Relaxed surfaces of Zn2SiO4 (I-42d)

Miller indices refer to the conventional cell with roughly a = 7.0 Å, c = 6.5 Å. A slab's termination, or an adsorbate's site, needn't be the most stable one. Unless it was free, the lattice is the bulk crystal's, which may come from another functional.

A (110) slab (24 O, 6 Si and 12 Zn atoms), relaxed in PBEsol:
42
Lattice="5.9134 0 0 -2.4225 5.3944 0 0 0 28.431" pbc="T T F"
O 2.31 1.033 6.977
O 1.001 4.068 7.029
Zn 1.353 2.407 7.59
Si 0.486 5.289 7.916
Zn 3.368 4.728 8.819
O 4.235 0.361 8.854
O -0.696 4.888 9.061
O 0.519 2.275 9.478
O 3.037 2.957 9.58
Zn 4.613 1.907 9.993
Si 1.706 2.669 10.52
Zn -0.273 4.981 10.962
O 1.36 4.02 11.394
O 2.029 1.439 11.561
O 4.93 1.473 11.914
O -1.604 4.047 12.081
Zn 2.658 5.006 12.501
Si 4.685 2.71 12.969
Zn 1.692 1.783 13.459
O 0.146 2.911 13.854
O 3.452 2.429 14.022
O 2.241 5.126 14.409
O 1.358 0.213 14.577
Zn 0.481 4.48 14.972
Si 5.897 0.012 15.462
Zn 3.869 2.309 15.93
O -0.393 1.35 16.35
O 3.719 4.17 16.517
O 0.818 4.137 16.87
O 2.571 1.322 17.037
Zn 0.938 2.284 17.469
Si 0.495 5.367 17.911
Zn 3.402 4.604 18.438
O 4.248 0.26 18.851
O -0.692 4.972 18.953
O 0.515 2.19 19.37
Zn 4.579 2.03 19.613
O 3.024 3.059 19.577
Si 1.697 2.592 20.515
Zn 0.142 5.105 20.841
O 2.212 1.371 21.402
O 1.099 3.73 21.454

A (101) slab (48 O, 12 Si and 24 Zn atoms), relaxed in PBEsol:
84
Lattice="7.021 0 0 0 9.5174 0 0 0 28.1601" pbc="T T F"
O 5.731 3.725 7.884
O 2.165 8.661 7.893
O 4.981 8.453 8.047
Zn 1.896 1.18 8.054
Zn 5.215 5.466 8.134
Zn 0.258 8.224 8.125
O 1.495 3.493 8.157
O 0.011 1.43 8.265
O 3.511 6.281 8.292
O 3.657 1.647 8.437
O 6.954 6.331 8.44
Si 7.012 3.103 8.624
Si 3.512 7.916 8.594
Zn 5.349 0.661 8.774
Zn 2.362 4.878 9.136
Si 3.544 2.094 10.018
Si 0.057 6.602 10.083
O 3.591 3.714 10.228
O 0.213 8.249 10.16
O 3.396 8.199 10.227
O 6.878 3.383 10.266
O 4.883 1.361 10.615
O 2.128 1.468 10.61
O 1.408 5.854 10.595
O 5.655 6.127 10.745
Zn 5.297 4.202 11.028
Zn 1.79 9.073 10.97
Zn 4.589 7.52 11.637
Zn 1.082 2.771 11.651
Zn 5.34 1.094 12.464
Zn 1.858 5.826 12.495
O 5.709 8.708 12.73
O 2.178 3.93 12.793
O 4.899 4.111 12.926
O 1.402 8.9 12.875
O 6.958 2.004 13.045
O 3.459 6.766 13.076
O 3.659 1.772 13.24
O 0.174 6.551 13.215
Si 3.548 3.385 13.523
Si 0.053 8.169 13.478
Zn 2.45 0.496 14.093
Zn 5.96 5.282 14.067
Si 0.037 2.393 14.637
Si 3.563 7.126 14.682
O 0.149 4.006 14.92
O 3.685 8.744 14.945
O 3.447 3.774 15.116
O 6.969 8.529 15.084
O 1.388 1.667 15.234
O 4.912 6.396 15.285
O 5.688 1.847 15.367
O 2.198 6.587 15.43
Zn 1.829 4.684 15.696
Zn 5.368 9.469 15.665
Zn 4.592 3.006 16.509
Zn 1.079 7.775 16.523
Zn 1.787 1.576 17.132
Zn 5.301 6.222 17.19
O 2.145 9.169 17.415
O 1.372 4.417 17.545
O 5.639 4.309 17.55
O 4.919 9.441 17.565
O 0.08 2.064 17.932
O 3.368 2.395 17.894
O 6.907 7.096 17.933
O 3.724 7.046 18
Si 0.033 3.683 18.142
Si 3.567 8.693 18.077
Zn 5.872 0.9 19.024
Zn 1.839 5.116 19.386
Si 3.501 2.675 19.536
Si 0.001 7.379 19.566
O 0.147 4.131 19.724
O 3.443 8.964 19.72
O 3.521 4.348 19.895
O 0 9.014 19.868
Zn 1.705 0.312 20.027
O 5.005 2.285 20.003
Zn 3.768 7.071 20.035
Zn 5.407 4.598 20.106
O 1.471 6.842 20.113
O 2.22 2.053 20.276
O 5.676 6.634 20.267
